Relaxed surfaces of SbNBaSr2 (P63/mmc)

Miller indices refer to the conventional cell with roughly a = 7.4 Å, c = 18.7 Å. A slab's termination, or an adsorbate's site, needn't be the most stable one. Unless it was free, the lattice is the bulk crystal's, which may come from another functional.

A (10-10) slab (12 Ba, 12 N, 12 Sb and 24 Sr atoms), relaxed in r2SCAN:
60
Lattice="7.4105 0 0 0 18.6611 0 0 0 28.5511" pbc="T T F"
Ba 1.657 4.665 8.087
Ba 5.753 4.665 8.087
N 0 3.094 9.085
N 0 6.236 9.085
Sb 0 10.779 9.228
Sr 3.705 11.202 9.178
Sr 3.705 16.79 9.178
Sb 0 17.213 9.228
Sr 1.708 1.318 9.997
Sr 5.703 1.318 9.997
Sr 1.708 8.012 9.997
Sr 5.703 8.012 9.997
Ba 0 13.996 10.646
N 3.705 9.401 10.867
N 3.705 18.591 10.867
Sb 3.705 4.665 10.953
Sb 3.705 13.996 11.148
Ba 0 4.665 11.203
Sr 1.802 10.862 12.216
Sr 5.609 10.862 12.216
Sr 1.802 17.129 12.216
Sr 5.609 17.129 12.216
Sr 3.705 1.518 13.121
Sr 3.705 7.812 13.121
Sb 0 1.398 13.203
Sb 0 7.933 13.203
N 0 12.252 13.351
N 0 15.74 13.351
Ba 1.748 13.996 14.15
Ba 5.663 13.996 14.15
Ba 1.957 4.665 14.402
Ba 5.453 4.665 14.402
N 3.705 2.921 15.2
N 3.705 6.409 15.2
Sb 3.705 10.728 15.348
Sb 3.705 17.263 15.348
Sr 0 10.849 15.43
Sr 0 17.143 15.43
Sr 1.904 1.532 16.335
Sr 5.507 1.532 16.335
Sr 1.904 7.799 16.335
Sr 5.507 7.799 16.335
Ba 3.705 13.996 17.348
Sb 0 4.665 17.404
Sb 0 13.996 17.599
N 0 0.071 17.684
N 0 9.26 17.684
Ba 3.705 4.665 17.905
Sr 1.997 10.649 18.554
Sr 5.413 10.649 18.554
Sr 1.997 17.343 18.554
Sr 5.413 17.343 18.554
Sb 3.705 1.449 19.323
Sb 3.705 7.882 19.323
Sr 0 1.871 19.373
Sr 0 7.46 19.373
N 3.705 12.425 19.466
N 3.705 15.567 19.466
Ba 2.048 13.996 20.465
Ba 5.362 13.996 20.465

A (10-11) slab (12 Ba, 12 N, 12 Sb and 24 Sr atoms), relaxed in r2SCAN with the first 21 atoms held:
60
Lattice="7.4105 0 0 3.7052 19.7338 0 0 0 27.9376" pbc="T T F"
Sb 3.705 18.283 11.92
Sr 7.41 18.352 11.948
N 3.705 6.736 12.473
Sr 3.705 14.854 12.999
Sb 7.41 14.923 13.026
Ba 1.926 1.267 14.03
Ba 5.485 1.267 14.03
Sr 3.705 4.637 14.018
Sb 7.41 4.708 14.038
Sr 1.849 7.79 13.969
Sr 5.561 7.79 13.969
Sb 3.705 11.148 13.99
Ba 7.41 11.121 14.07
N 7.41 19.078 14.455
Sr 5.561 17.311 14.977
Sr 9.26 17.311 14.977
N 3.705 2.522 15.548
N 7.41 8.863 15.467
N 3.705 15.56 15.508
Sr 5.561 13.809 16.039
Sr 9.26 13.809 16.039
Ba 1.663 3.451 7.948
Ba 3.776 13.084 7.924
Ba 5.566 3.325 7.951
Sb 3.496 6.622 8.102
Sb 7.548 13.26 8.144
Sr 7.04 6.882 8.204
Sr 9.106 10.06 8.212
N 7.367 1.472 8.574
Sr 5.541 19.41 9.114
Sr 9.264 19.403 9.114
N 7.25 4.715 9.251
N 3.427 10.997 9.449
N 7.406 17.832 9.559
Sr 9.174 15.782 9.911
Sr 5.773 15.721 9.97
N 3.753 14.229 10.322
Ba 5.484 12.043 10.717
Sb 3.669 2.297 10.777
Sr 3.83 8.829 10.769
Ba 7.388 2.338 10.915
Sr 5.454 5.612 11.041
Sr 1.821 5.778 10.98
Sb 7.406 8.708 11.017
Ba 9.343 12.319 11.034
Sb 7.424 0.197 16.787
Sr 5.779 3.379 16.755
Sr 7.604 6.667 16.792
N 7.421 12.022 16.754
Ba 3.698 0.007 17.033
Sb 3.791 6.609 16.965
Ba 5.565 10.181 17.041
Ba 9.274 10.233 17.075
Sr 1.83 3.539 17.209
Sb 7.413 16.226 17.662
Sr 3.708 16.237 17.976
N 7.173 4.739 18.218
Sb 3.718 12.842 18.761
Sr 7.398 13.219 18.979
Sr 5.636 5.566 19.587

A (11-23) slab (24 Ba, 24 N, 24 Sb and 48 Sr atoms), relaxed in r2SCAN with the first 57 atoms held:
120
Lattice="12.8353 0 0 6.4176 21.7209 0 0 0 29.9995" pbc="T T F"
Sb 14.975 7.33 12.537
Ba 16.086 11.114 12.55
Ba 6.502 0.216 12.612
Sb 12.835 0.216 12.612
Sr 13.907 3.9 12.646
Sr 8.561 7.394 12.575
Sr 14.978 14.758 12.649
Sr 7.489 18.253 12.578
Sr 13.907 18.256 12.572
Sr 7.489 3.896 12.652
Ba 9.669 11.039 12.675
Sb 8.557 14.822 12.687
N 10.696 8.685 13.344
N 12.835 16.032 13.408
N 8.557 1.659 13.472
Sb 17.114 17.243 14.129
Ba 16.002 21.026 14.141
Sr 10.692 2.95 14.241
Sr 5.346 6.444 14.17
Sr 11.764 6.448 14.164
Sb 6.418 10.128 14.204
Ba 12.751 10.128 14.204
Sr 5.346 13.812 14.238
Sr 11.764 13.808 14.244
Sr 10.692 17.306 14.167
Sb 4.278 3.013 14.279
Ba 9.584 20.951 14.267
N 8.557 18.597 14.936
N 12.835 4.224 15
N 10.696 11.572 15.064
Sb 8.557 5.434 15.721
Ba 9.669 9.217 15.733
Sr 1.072 2 15.835
Sr 7.489 2.003 15.83
Sr 2.143 5.498 15.759
Sr 8.561 12.862 15.832
Sr 7.489 16.36 15.756
Sr 13.907 16.357 15.762
Ba 6.502 20.041 15.796
Sb 12.835 20.041 15.796
Ba 3.251 9.143 15.858
Sb 14.975 12.926 15.87
N 4.278 6.788 16.527
N 6.418 14.136 16.591
N 8.557 21.484 16.655
Sr 5.346 4.552 17.347
Sb 10.696 15.347 17.312
Ba 9.584 19.13 17.325
Sr 4.274 1.054 17.424
Sr 11.764 4.548 17.353
Ba 6.333 8.232 17.387
Sb 12.835 8.232 17.387
Sr 5.346 11.912 17.427
Sr 11.764 11.916 17.421
Sr 17.11 15.41 17.35
Ba 16.002 19.055 17.45
Sb 10.696 1.117 17.462
Ba 3.404 2.708 7.895
Sb 4.13 6.523 8.23
N 1.97 0.694 8.787
Sr 15.428 9.358 9.083
Sr 7.896 20.069 9.263
Ba 12.915 2.065 9.43
Sr 7.303 5.504 9.429
Ba 15.801 13.109 9.508
Sr 13.576 19.918 9.532
Sr 14.085 5.671 9.587
Sb 6.398 2.217 9.71
Sr 8.431 16.557 9.737
Sb 14.957 16.71 9.773
N 2.054 3.548 10.242
N 4.168 10.607 10.227
N 6.636 17.954 10.285
Ba 6.218 12.015 10.791
Ba 3.183 1.034 10.917
Sr 5.237 8.247 10.91
Sr 17.126 19.111 10.893
Ba 9.496 1.233 11.026
Sb 10.655 18.95 11.02
Sr 4.284 4.681 11.093
Sb 10.756 5.04 11.107
Sr 11.959 15.606 11.092
Sr 5.18 15.831 11.064
Sr 11.82 8.405 11.184
Sb 12.876 12.009 11.157
N 14.939 20.493 11.501
N 6.48 6.123 11.725
N 4.29 13.529 11.728
N 6.344 2.32 18.255
N 14.941 16.636 18.257
N 4.306 9.681 18.479
Sb 6.419 17.993 18.761
Sb 2.119 3.426 18.882
Sr 8.545 3.817 18.917
Sr 14.07 14.337 18.928
Sr 7.282 14.57 18.904
Ba 3.325 7.205 18.969
Sb 8.598 11.208 18.966
Sr 7.385 21.693 18.965
Sr 7.674 0.255 19.107
Ba 9.665 7.394 19.081
Sr 14.966 11.052 19.111
Ba 13.058 18.187 19.178
N 11.506 0.467 19.309
N 10.747 4.92 19.702
N 12.607 12.224 19.713
N 15.092 19.553 19.742
Sb 4.277 13.449 20.228
Sr 10.78 13.575 20.235
Sb 6.424 6.284 20.289
Sr 11.531 2.656 20.454
Sr 5.676 10.22 20.457
Ba 16.308 17.112 20.469
Sr 5.524 2.998 20.57
Ba 12.728 6.305 20.566
Sr 11.367 10.066 20.73
Sr 16.717 20.885 20.941
N 10.867 7.74 21.217
Sb 8.566 2.013 21.815
Ba 9.402 5.739 22.108

A (11-20) slab (18 Ba, 18 N, 18 Sb and 36 Sr atoms), relaxed in r2SCAN:
90
Lattice="12.8353 0 0 0 18.6611 0 0 0 26.9088" pbc="T T F"
Ba 9.778 4.665 7.98
Ba 3.057 13.996 7.98
Sr 7.458 1.36 8.224
Sr 7.458 7.97 8.224
Sr 5.377 10.691 8.224
Sr 5.377 17.301 8.224
N 8.546 2.991 9.437
N 8.546 6.339 9.437
N 4.29 12.322 9.437
N 4.29 15.67 9.437
Sr 11.021 1.396 9.691
Sr 11.021 7.934 9.691
Sr 1.814 10.727 9.691
Sr 1.814 17.265 9.691
Sb 4.492 1.407 9.798
Ba 6.401 4.665 9.777
Sb 4.492 7.924 9.798
Sb 8.343 10.737 9.798
Ba 6.434 13.996 9.777
Sb 8.343 17.254 9.798
Sb 12.631 4.665 9.903
Sb 0.205 13.996 9.903
N 0 0 10.176
N 0 9.331 10.176
Sr 1.169 1.56 11.538
Ba 9.595 4.665 11.499
Sr 1.169 7.771 11.538
Sr 11.666 10.89 11.538
Ba 3.24 13.996 11.499
Sr 11.666 17.101 11.538
Ba 3.101 4.665 11.571
Ba 9.734 13.996 11.571
Sr 7.573 1.428 11.68
Sr 7.573 7.902 11.68
Sr 5.262 10.759 11.68
Sr 5.262 17.233 11.68
N 6.418 0 13.454
Sb 10.567 1.479 13.454
Sr 4.312 1.589 13.454
N 2.23 3.021 13.454
Ba 0.097 4.665 13.454
Sb 6.443 4.665 13.454
N 2.23 6.31 13.454
Sr 4.312 7.742 13.454
Sb 10.567 7.851 13.454
N 6.418 9.331 13.454
Sb 2.268 10.81 13.454
Sr 8.524 10.92 13.454
N 10.605 12.352 13.454
Sb 6.392 13.996 13.454
Ba 12.738 13.996 13.454
N 10.605 15.64 13.454
Sr 8.524 17.072 13.454
Sb 2.268 17.182 13.454
Sr 7.573 1.428 15.229
Sr 7.573 7.902 15.229
Sr 5.262 10.759 15.229
Sr 5.262 17.233 15.229
Ba 3.101 4.665 15.338
Ba 9.734 13.996 15.338
Sr 1.169 1.56 15.371
Ba 9.595 4.665 15.41
Sr 1.169 7.771 15.371
Sr 11.666 10.89 15.371
Ba 3.24 13.996 15.41
Sr 11.666 17.101 15.371
N 0 0 16.733
N 0 9.331 16.733
Sb 12.631 4.665 17.006
Sb 0.205 13.996 17.006
Sb 4.492 1.407 17.11
Ba 6.401 4.665 17.131
Sb 4.492 7.924 17.11
Sb 8.343 10.737 17.11
Ba 6.434 13.996 17.131
Sb 8.343 17.254 17.11
Sr 11.021 1.396 17.218
Sr 11.021 7.934 17.218
Sr 1.814 10.727 17.218
Sr 1.814 17.265 17.218
N 8.546 2.991 17.472
N 8.546 6.339 17.472
N 4.29 12.322 17.472
N 4.29 15.67 17.472
Sr 7.458 1.36 18.685
Sr 7.458 7.97 18.685
Sr 5.377 10.691 18.685
Sr 5.377 17.301 18.685
Ba 9.778 4.665 18.929
Ba 3.057 13.996 18.929
